Relaxed structures from a DFT study of HexSH adsorbed on amorphous Si2N2O with 1.7 NH2, 3.4 OH and 3.4 NH per nm²

They can include metastable forms and reference structures, such as a clean host or a free molecule. Learned potentials proposed many of the starting structures, and made any amorphous part.

A slab (C6H38N38O18SSi35), relaxed in r2SCAN+rVV10 with the first 43 atoms held:
136
Lattice="10.922 0 0 0.0679 10.7905 0 0 0 36" pbc="T T F"
H 0.708 9.594 5
H 10.115 7.177 5.79
N 0.896 10.101 5.853
H 7.609 5.787 5.981
H 4.85 7.588 6.139
H 3.106 3.447 6.18
H 0.412 4.178 6.151
H 6.426 8.573 6.28
H 3.903 5.499 6.486
H 7.761 3.693 6.649
O 9.733 1.228 6.785
H 4.053 0.94 6.923
N 7.094 8.241 6.956
Si 10.594 10.637 6.956
N 2.712 3.195 7.079
Si 4.576 6.609 7.206
Si 7.427 6.565 7.23
Si 10.137 7.73 7.165
N 9.49 9.339 7.226
N 7.232 0.273 7.261
Si 1.631 9.395 7.302
H 3.095 9.39 7.338
N 7.762 3.068 7.436
Si 1.142 3.917 7.402
H 6.286 0.528 7.525
Si 8.35 1.5 7.583
N 0.922 7.84 7.628
Si 3.59 1.934 7.909
Si 7.85 9.495 7.861
N 6.018 6.035 8.082
N 8.939 6.819 8.06
N 0.775 10.541 8.269
N 3.588 7.161 8.469
O 0.424 2.97 8.571
N 1.164 5.246 8.554
Si 1.85 6.815 8.665
O 4.874 2.335 8.835
O 2.588 1.441 9.069
Si 8.107 3.356 9.133
N 8.503 1.684 9.304
N 9.365 4.446 9.44
Si 9.002 6.091 9.548
Si 0.161 4.258 9.594
Si 1.458 0.441 9.607
N 7.653 9.657 9.611
Si 6.165 5.467 9.732
N 6.686 3.828 9.954
Si 3.835 7.174 10.186
Si 7.764 0.536 10.254
Si 5.566 2.566 10.29
O 10.338 6.611 10.286
N 2.103 7.256 10.346
O 2.452 10.037 10.269
N 7.525 6.309 10.397
O 4.796 5.889 10.499
N 0.429 1.041 10.883
N 6.263 1.107 10.967
O 4.393 8.371 11.136
Si 1.812 8.781 11.065
N 0.141 9.108 11.084
O 4.588 3.36 11.293
N 0.421 4.021 11.32
Si 7.958 9.207 11.321
N 8.796 10.726 11.534
Si 10.43 7.636 11.551
Si 10.463 10.616 11.675
Si 0.827 2.421 11.863
Si 8.013 6.415 12.042
N 8.832 7.917 11.977
N 2.445 2.227 12.323
N 6.626 9.329 12.41
Si 5.92 0.174 12.45
Si 3.674 3.371 12.598
Si 10.743 5.065 12.716
N 0.371 6.731 12.698
N 2.321 8.671 12.714
Si 3.996 8.971 12.657
N 8.985 5.152 12.765
N 4.305 10.681 12.757
O 3.178 4.819 13.11
O 10.884 2.159 13.252
N 6.892 6.461 13.313
O 10.717 10.488 13.309
Si 3.238 1.127 13.413
O 6.599 0.996 13.7
Si 6.457 8.107 13.715
O 6.742 3.71 13.761
Si 1.39 7.659 13.76
N 4.36 2.417 13.878
Si 7.684 5.025 13.974
N 4.782 8.204 13.952
N 0.618 4.561 14.15
Si 0.323 0.903 14.228
Si 6.018 2.372 14.346
H 4.262 7.448 14.391
H 10.874 9.184 14.371
N 2.002 0.701 14.522
Si 2.249 5.003 14.473
H 0.292 3.727 14.611
N 2.343 6.674 14.79
O 0.499 8.522 14.833
O 7.338 8.621 14.985
H 2.206 0.02 15.245
H 3.344 3.369 15.446
H 7.876 8.028 15.527
H 9.525 0.944 15.636
N 8.08 5.063 15.608
O 10.488 0.979 15.66
O 2.831 4.146 15.723
H 2.226 6.926 15.765
N 6.356 2.286 16.02
H 8.694 5.743 16.032
H 8.015 4.211 16.145
H 3.101 9.254 16.14
H 10.409 8.119 16.417
H 6.248 1.383 16.46
H 5.551 9.834 16.481
H 5.983 3.005 16.625
H 7.998 10.173 16.661
C 2.984 9.345 17.224
S 9.614 7.724 17.438
H 2.114 8.749 17.515
H 2.761 10.388 17.466
H 4.482 7.851 17.604
C 5.461 9.759 17.572
C 7.996 10.026 17.745
H 6.894 8.187 17.766
C 4.261 8.881 17.909
H 10.163 10 17.925
H 5.28 10.773 17.957
C 6.767 9.211 18.133
H 7.879 0.228 18.211
C 9.304 9.377 18.176
H 4.119 8.855 18.995
H 6.703 9.142 19.226
H 9.312 9.215 19.256

A slab (C6H38N38O18SSi35), relaxed in r2SCAN+rVV10 with the first 43 atoms held:
136
Lattice="10.922 0 0 0.0679 10.7905 0 0 0 36" pbc="T T F"
H 0.708 9.594 5
H 10.115 7.177 5.79
N 0.896 10.101 5.853
H 7.609 5.787 5.981
H 4.85 7.588 6.139
H 3.106 3.447 6.18
H 0.412 4.178 6.151
H 6.426 8.573 6.28
H 3.903 5.499 6.486
H 7.761 3.693 6.649
O 9.733 1.228 6.785
H 4.053 0.94 6.923
N 7.094 8.241 6.956
Si 10.594 10.637 6.956
N 2.712 3.195 7.079
Si 4.576 6.609 7.206
Si 7.427 6.565 7.23
Si 10.137 7.73 7.165
N 9.49 9.339 7.226
N 7.232 0.273 7.261
Si 1.631 9.395 7.302
H 3.095 9.39 7.338
N 7.762 3.068 7.436
Si 1.142 3.917 7.402
H 6.286 0.528 7.525
Si 8.35 1.5 7.583
N 0.922 7.84 7.628
Si 3.59 1.934 7.909
Si 7.85 9.495 7.861
N 6.018 6.035 8.082
N 8.939 6.819 8.06
N 0.775 10.541 8.269
N 3.588 7.161 8.469
O 0.424 2.97 8.571
N 1.164 5.246 8.554
Si 1.85 6.815 8.665
O 4.874 2.335 8.835
O 2.588 1.441 9.069
Si 8.107 3.356 9.133
N 8.503 1.684 9.304
N 9.365 4.446 9.44
Si 9.002 6.091 9.548
Si 0.161 4.258 9.594
Si 1.458 0.44 9.608
N 7.651 9.658 9.613
Si 6.161 5.465 9.728
N 6.686 3.828 9.955
Si 3.833 7.178 10.188
Si 7.763 0.538 10.256
Si 5.564 2.565 10.292
O 10.336 6.609 10.289
N 2.103 7.258 10.347
O 2.45 10.036 10.273
N 7.522 6.309 10.384
O 4.796 5.893 10.498
N 0.43 1.042 10.883
N 6.261 1.107 10.97
O 4.388 8.374 11.147
Si 1.804 8.782 11.069
N 0.133 9.109 11.078
O 4.597 3.363 11.305
N 0.426 4.019 11.32
Si 7.958 9.214 11.325
N 8.797 10.731 11.536
Si 10.423 7.64 11.552
Si 10.465 10.617 11.682
Si 0.833 2.416 11.866
Si 8.002 6.41 12.024
N 8.822 7.914 11.973
N 2.451 2.225 12.329
N 6.633 9.341 12.425
Si 5.923 0.19 12.465
Si 3.679 3.37 12.609
Si 10.752 5.069 12.704
N 8.986 5.152 12.747
N 0.367 6.737 12.697
N 2.307 8.68 12.722
Si 3.981 8.98 12.662
N 4.31 10.685 12.784
O 3.176 4.82 13.113
O 10.89 2.154 13.254
N 6.868 6.443 13.279
O 10.727 10.48 13.309
Si 3.236 1.134 13.438
O 6.605 1.032 13.697
Si 6.455 8.092 13.694
Si 1.366 7.675 13.777
N 4.361 2.426 13.895
O 6.741 3.757 13.92
N 4.778 8.195 13.948
Si 7.72 5.052 13.975
Si 0.321 0.892 14.237
N 0.606 4.574 14.157
Si 6.01 2.375 14.406
H 4.256 7.418 14.352
N 1.999 0.71 14.54
H 0.33 3.686 14.546
Si 2.245 5.016 14.472
H 10.784 9.116 14.478
N 2.343 6.686 14.787
O 0.459 8.467 14.879
O 7.353 8.517 14.993
H 2.229 0.111 15.332
H 7.792 7.785 15.441
H 3.322 3.377 15.473
N 8.312 5.277 15.554
H 9.282 5.553 15.643
H 9.52 0.928 15.654
O 10.481 0.991 15.659
O 2.819 4.166 15.731
H 4.577 9.396 15.745
H 2.201 6.932 15.762
N 6.311 2.224 16.077
H 8.078 4.597 16.263
H 6.045 1.336 16.493
H 5.997 2.971 16.68
S 4.282 10.198 16.799
H 9.564 9.408 16.943
H 5.83 7.58 17.153
H 7.103 9.672 17.244
H 10.864 7.32 17.453
H 8.274 7.377 17.501
H 0.837 8.773 17.889
C 9.601 9.005 17.96
C 5.802 8.183 18.069
C 10.871 8.181 18.127
H 3.636 8.267 18.08
C 4.487 8.949 18.118
C 7.058 9.041 18.136
C 8.331 8.203 18.222
H 9.63 9.87 18.631
H 5.794 7.473 18.905
H 4.405 9.523 19.044
H 7.002 9.715 19
H 8.391 7.724 19.208
H 10.969 7.809 19.151

A slab (C6H38N38O18SSi35), relaxed in r2SCAN+rVV10 with the first 43 atoms held:
136
Lattice="10.922 0 0 0.0679 10.7905 0 0 0 36" pbc="T T F"
H 0.708 9.594 5
H 10.115 7.177 5.79
N 0.896 10.101 5.853
H 7.609 5.787 5.981
H 4.85 7.588 6.139
H 3.106 3.447 6.18
H 0.412 4.178 6.151
H 6.426 8.573 6.28
H 3.903 5.499 6.486
H 7.761 3.693 6.649
O 9.733 1.228 6.785
H 4.053 0.94 6.923
N 7.094 8.241 6.956
Si 10.594 10.637 6.956
N 2.712 3.195 7.079
Si 4.576 6.609 7.206
Si 7.427 6.565 7.23
Si 10.137 7.73 7.165
N 9.49 9.339 7.226
N 7.232 0.273 7.261
Si 1.631 9.395 7.302
H 3.095 9.39 7.338
N 7.762 3.068 7.436
Si 1.142 3.917 7.402
H 6.286 0.528 7.525
Si 8.35 1.5 7.583
N 0.922 7.84 7.628
Si 3.59 1.934 7.909
Si 7.85 9.495 7.861
N 6.018 6.035 8.082
N 8.939 6.819 8.06
N 0.775 10.541 8.269
N 3.588 7.161 8.469
O 0.424 2.97 8.571
N 1.164 5.246 8.554
Si 1.85 6.815 8.665
O 4.874 2.335 8.835
O 2.588 1.441 9.069
Si 8.107 3.356 9.133
N 8.503 1.684 9.304
N 9.365 4.446 9.44
Si 9.002 6.091 9.548
Si 0.161 4.258 9.594
Si 1.458 0.442 9.606
N 7.653 9.656 9.611
Si 6.166 5.469 9.733
N 6.687 3.83 9.954
Si 3.836 7.176 10.184
Si 7.764 0.536 10.253
Si 5.568 2.566 10.289
O 10.339 6.609 10.285
N 2.104 7.256 10.345
O 2.453 10.039 10.266
N 7.526 6.312 10.401
O 4.798 5.892 10.501
N 0.43 1.041 10.884
N 6.266 1.107 10.966
O 4.395 8.381 11.124
Si 1.811 8.783 11.059
N 0.14 9.11 11.071
O 4.591 3.36 11.294
N 0.422 4.018 11.32
Si 7.957 9.209 11.324
Si 10.432 7.639 11.547
N 8.797 10.728 11.534
Si 10.463 10.613 11.672
Si 0.83 2.418 11.866
Si 8.015 6.423 12.047
N 8.838 7.923 11.979
N 2.448 2.227 12.326
N 6.633 9.331 12.421
Si 5.929 0.179 12.454
Si 3.677 3.372 12.598
Si 3.994 8.975 12.645
Si 10.748 5.069 12.71
N 0.372 6.736 12.695
N 2.318 8.676 12.706
N 8.991 5.154 12.754
N 4.314 10.683 12.755
O 3.179 4.819 13.105
O 10.898 2.148 13.263
N 6.922 6.48 13.341
O 10.717 10.475 13.305
Si 3.246 1.126 13.411
O 6.608 1.018 13.694
Si 6.441 8.113 13.74
O 6.728 3.746 13.792
Si 1.393 7.662 13.759
N 4.362 2.421 13.88
N 4.764 8.193 13.931
Si 7.714 5.033 13.984
N 0.615 4.563 14.147
Si 0.332 0.882 14.227
Si 6.019 2.387 14.35
H 4.232 7.453 14.384
H 10.869 9.159 14.411
N 2.014 0.675 14.516
Si 2.248 5.003 14.466
H 0.303 3.709 14.58
N 2.347 6.671 14.784
O 0.52 8.51 14.854
O 7.165 8.621 15.101
H 2.286 10.733 15.188
H 3.347 3.368 15.434
H 8.028 8.321 15.418
H 9.539 0.902 15.636
N 8.203 5.043 15.599
O 10.5 0.948 15.661
O 2.825 4.138 15.715
H 2.187 6.914 15.755
H 9 5.584 15.902
N 6.359 2.295 16.023
H 8.107 4.184 16.122
H 5.172 9.96 16.221
H 6.248 1.392 16.463
H 5.991 3.016 16.629
H 2.808 9.263 16.683
H 3.917 7.914 16.921
H 7.622 10.199 17.013
S 9.639 7.939 17.147
H 10.53 8.941 17.16
C 3.639 8.902 17.296
C 4.845 9.831 17.259
H 4.497 0.03 17.642
H 6.25 8.282 17.671
C 7.251 10.15 18.042
C 6.007 9.272 18.072
H 6.913 0.381 18.336
H 3.265 8.781 18.316
H 8.043 7.54 18.817
C 8.862 8.26 18.763
H 9.214 10.37 18.909
C 8.363 9.684 18.979
H 5.686 9.124 19.112
H 9.579 7.99 19.54
H 8.003 9.743 20.014

A slab (C6H38N38O18SSi35), relaxed in r2SCAN+rVV10 with the first 43 atoms held:
136
Lattice="10.922 0 0 0.0679 10.7905 0 0 0 36" pbc="T T F"
H 0.708 9.594 5
H 10.115 7.177 5.79
N 0.896 10.101 5.853
H 7.609 5.787 5.981
H 4.85 7.588 6.139
H 3.106 3.447 6.18
H 0.412 4.178 6.151
H 6.426 8.573 6.28
H 3.903 5.499 6.486
H 7.761 3.693 6.649
O 9.733 1.228 6.785
H 4.053 0.94 6.923
N 7.094 8.241 6.956
Si 10.594 10.637 6.956
N 2.712 3.195 7.079
Si 4.576 6.609 7.206
Si 7.427 6.565 7.23
Si 10.137 7.73 7.165
N 9.49 9.339 7.226
N 7.232 0.273 7.261
Si 1.631 9.395 7.302
H 3.095 9.39 7.338
N 7.762 3.068 7.436
Si 1.142 3.917 7.402
H 6.286 0.528 7.525
Si 8.35 1.5 7.583
N 0.922 7.84 7.628
Si 3.59 1.934 7.909
Si 7.85 9.495 7.861
N 6.018 6.035 8.082
N 8.939 6.819 8.06
N 0.775 10.541 8.269
N 3.588 7.161 8.469
O 0.424 2.97 8.571
N 1.164 5.246 8.554
Si 1.85 6.815 8.665
O 4.874 2.335 8.835
O 2.588 1.441 9.069
Si 8.107 3.356 9.133
N 8.503 1.684 9.304
N 9.365 4.446 9.44
Si 9.002 6.091 9.548
Si 0.161 4.258 9.594
Si 1.459 0.44 9.605
N 7.652 9.655 9.612
Si 6.166 5.469 9.734
N 6.686 3.829 9.955
Si 3.836 7.176 10.184
Si 7.763 0.535 10.252
Si 5.566 2.565 10.29
O 10.34 6.611 10.282
N 2.105 7.257 10.345
O 2.455 10.039 10.268
N 7.525 6.312 10.404
O 4.797 5.891 10.501
N 0.43 1.042 10.879
N 6.263 1.104 10.966
O 4.397 8.381 11.123
Si 1.815 8.783 11.063
N 0.144 9.111 11.077
O 4.592 3.358 11.299
N 0.433 4.021 11.315
Si 7.957 9.208 11.326
Si 10.434 7.639 11.546
N 8.797 10.728 11.533
Si 10.463 10.616 11.67
Si 0.834 2.419 11.856
Si 8.019 6.423 12.049
N 8.84 7.922 11.977
N 2.449 2.223 12.324
N 6.635 9.328 12.428
Si 5.927 0.174 12.456
Si 3.675 3.37 12.603
Si 4.002 8.966 12.649
N 9 5.144 12.734
Si 10.756 5.068 12.702
N 0.376 6.735 12.693
N 2.325 8.672 12.71
N 4.312 10.678 12.765
O 3.179 4.819 13.114
O 10.89 2.161 13.246
O 10.718 10.488 13.303
Si 3.241 1.123 13.416
N 6.943 6.47 13.361
O 6.607 1.018 13.69
O 6.704 3.748 13.769
Si 1.389 7.666 13.761
Si 6.46 8.109 13.755
N 4.355 2.417 13.888
N 4.778 8.177 13.927
Si 7.734 5.001 13.965
N 0.613 4.567 14.149
Si 0.325 0.903 14.219
Si 6.015 2.385 14.343
H 4.245 7.449 14.397
H 10.855 9.163 14.39
N 2.002 0.701 14.524
Si 2.246 5.008 14.473
H 0.314 3.7 14.563
N 2.34 6.678 14.796
O 0.503 8.517 14.842
O 7.225 8.63 15.09
H 2.208 0.032 15.258
H 3.336 3.369 15.439
H 7.975 8.153 15.484
H 9.518 0.967 15.606
O 10.48 0.996 15.646
N 8.292 4.915 15.557
O 2.822 4.143 15.722
H 9.198 5.295 15.79
H 2.162 6.912 15.767
H 4.294 10.026 15.835
N 6.374 2.296 16.015
H 8.096 4.064 16.066
H 6.261 1.387 16.443
H 5.986 3.003 16.625
H 1.864 9.375 16.75
H 10.559 9.657 16.944
H 5.638 9.87 16.93
C 4.568 10.086 16.891
S 9.616 7.51 17.024
H 4.327 0.318 17.241
H 3.913 8.083 17.332
C 3.765 9.096 17.725
C 10.075 9.117 17.756
C 2.277 9.428 17.764
H 8.738 7.15 17.977
H 9.151 9.646 17.994
H 2.154 10.468 18.096
H 1.419 7.504 18.256
C 1.472 8.512 18.683
H 4.152 9.083 18.751
C 0.062 9.019 18.973
H 0.133 10.025 19.408
H 2.003 8.412 19.637
H 10.509 8.386 19.73
